Relaxed crystal structures

LaNiGa (P4/nmm), relaxed in r2SCAN:
{"group": "P4/nmm", "origin": 2, "cell": {"a": 4.248, "c": 7.08}, "sites": [["La", "2c", 0.25, 0.25, 0.6927], ["Ni", "2a", 0.75, 0.25, 0], ["Ga", "2c", 0.25, 0.25, 0.1729]]}

LaNiB (P4/nmm), relaxed in r2SCAN:
{"group": "P4/nmm", "origin": 2, "cell": {"a": 3.556, "c": 8.758}, "sites": [["La", "2c", 0.25, 0.25, 0.7147], ["Ni", "2a", 0.75, 0.25, 0], ["B", "2c", 0.25, 0.25, 0.1156]]}

LaNiBH (P4/nmm), relaxed in r2SCAN:
{"group": "P4/nmm", "origin": 2, "cell": {"a": 3.634, "c": 8.315}, "sites": [["La", "2c", 0.25, 0.25, 0.6926], ["Ni", "2a", 0.75, 0.25, 0], ["B", "2c", 0.25, 0.25, 0.1144], ["H", "2b", 0.75, 0.25, 0.5]]}

NdNiB (P4/nmm), relaxed in r2SCAN:
{"group": "P4/nmm", "origin": 2, "cell": {"a": 3.519, "c": 8.387}, "sites": [["Nd", "2c", 0.25, 0.25, 0.7062], ["Ni", "2a", 0.75, 0.25, 0], ["B", "2c", 0.25, 0.25, 0.1239]]}

TbNiB (P4/nmm), relaxed in r2SCAN:
{"group": "P4/nmm", "origin": 2, "cell": {"a": 3.48, "c": 7.849}, "sites": [["Tb", "2c", 0.25, 0.25, 0.7007], ["Ni", "2a", 0.75, 0.25, 0], ["B", "2c", 0.25, 0.25, 0.1384]]}

PrNiB (P4/nmm), relaxed in r2SCAN:
{"group": "P4/nmm", "origin": 2, "cell": {"a": 3.536, "c": 8.491}, "sites": [["Pr", "2c", 0.25, 0.25, 0.7078], ["Ni", "2a", 0.75, 0.25, 0], ["B", "2c", 0.25, 0.25, 0.1206]]}

PrNiB (P4/nmm), relaxed in MS2:
{"group": "P4/nmm", "origin": 2, "cell": {"a": 3.514, "c": 8.421}, "sites": [["Pr", "2c", 0.25, 0.25, 0.7098], ["Ni", "2a", 0.75, 0.25, 0], ["B", "2c", 0.25, 0.25, 0.1264]]}

YNiTl (Pmma), relaxed in r2SCAN:
{"group": "Pmma", "cell": {"a": 13.143, "b": 3.721, "c": 7.586}, "sites": [["Y", "2e", 0.25, 0, 0.1495], ["Y", "4i", 0.0463, 0, 0.775], ["Ni", "2e", 0.25, 0, 0.5538], ["Ni", "4j", 0.0874, 0.5, 0.0556], ["Tl", "2f", 0.25, 0.5, 0.8135], ["Tl", "4j", 0.1194, 0.5, 0.4222]]}

PrNiGa (P4/nmm), relaxed in r2SCAN:
{"group": "P4/nmm", "origin": 2, "cell": {"a": 4.222, "c": 6.919}, "sites": [["Pr", "2c", 0.25, 0.25, 0.6888], ["Ni", "2a", 0.75, 0.25, 0], ["Ga", "2c", 0.25, 0.25, 0.1791]]}

La4Ni4Ga4H (I-42m), no spin, relaxed in r2SCAN:
{"group": "I-42m", "cell": {"a": 6.006, "c": 14.366}, "sites": [["La", "8i", 0.2403, 0.2403, 0.0943], ["Ga", "8i", 0.2565, 0.2565, 0.8327], ["Ni", "4e", 0, 0, 0.246], ["Ni", "4d", 0, 0.5, 0.25], ["H", "2a", 0, 0, 0]]}

AcNiGa (P4/nmm), relaxed in r2SCAN:
{"group": "P4/nmm", "origin": 2, "cell": {"a": 4.32, "c": 7.494}, "sites": [["Ac", "2c", 0.25, 0.25, 0.6946], ["Ni", "2a", 0.75, 0.25, 0], ["Ga", "2c", 0.25, 0.25, 0.1555]]}

AcNiAl (P4/nmm), relaxed in r2SCAN:
{"group": "P4/nmm", "origin": 2, "cell": {"a": 4.346, "c": 7.577}, "sites": [["Ac", "2c", 0.25, 0.25, 0.6911], ["Ni", "2a", 0.75, 0.25, 0], ["Al", "2c", 0.25, 0.25, 0.1448]]}

DyNiTl (P-62m), relaxed in r2SCAN:
{"group": "P-62m", "cell": {"a": 7.485, "c": 3.741}, "sites": [["Dy", "3g", 0.593, 0, 0.5], ["Tl", "3f", 0.2617, 0, 0], ["Ni", "2c", "1/3", "2/3", 0], ["Ni", "1b", 0, 0, 0.5]]}
